Relaxed surfaces of SrAg3As2 (R-3m)

Miller indices refer to the conventional cell with roughly a = 4.5 Å, c = 25.9 Å. A slab's termination, or an adsorbate's site, needn't be the most stable one. Unless it was free, the lattice is the bulk crystal's, which may come from another functional.

A (0001) slab (6 Ag, 4 As and 2 Sr atoms), relaxed in RPBE with the first 6 atoms held:
12
Lattice="4.5157 0 0 0 7.8215 0 0 0 22.3903" pbc="T T F"
Ag 0 2.607 9.792
Ag 2.258 6.518 9.792
As 0 0 10.235
As 2.258 3.911 10.235
Sr 2.258 1.304 12.241
Sr 0 5.214 12.241
Ag 2.258 3.815 7.69
Ag 0 5.384 8.659
As 0 2.61 14.186
As 2.258 6.509 14.219
Ag 2.258 3.906 14.598
Ag 0 7.818 14.627

A (0001) slab (6 Ag, 4 As and 2 Sr atoms), relaxed in RPBE with the first 6 atoms held:
12
Lattice="4.5157 0 0 0 7.8215 0 0 0 22.3903" pbc="T T F"
Ag 2.258 3.815 6.44
Ag 0 5.384 7.409
Ag 0 2.607 8.542
Ag 2.258 6.518 8.542
As 0 0 8.985
As 2.258 3.911 8.985
Sr 2.258 1.21 11.089
Sr 0 5.35 11.188
As 0 2.636 12.959
As 2.258 6.541 13.189
Ag 2.258 3.904 13.425
Ag 0 0.062 13.557

A (0001) slab (6 Ag, 4 As and 2 Sr atoms), relaxed in RPBE with the first 6 atoms held:
12
Lattice="4.5157 0 0 0 7.8215 0 0 0 22.3903" pbc="T T F"
Ag 2.258 3.906 6.542
Ag 0 7.818 6.513
As 2.258 6.509 6.922
As 0 2.61 6.955
Sr 2.258 1.304 8.899
Sr 0 5.214 8.899
As 2.258 3.904 11.301
As 0 7.81 11.294
Ag 0 2.595 11.491
Ag 2.258 6.512 11.521
Ag 2.258 1.302 12.481
Ag 0 5.197 12.482
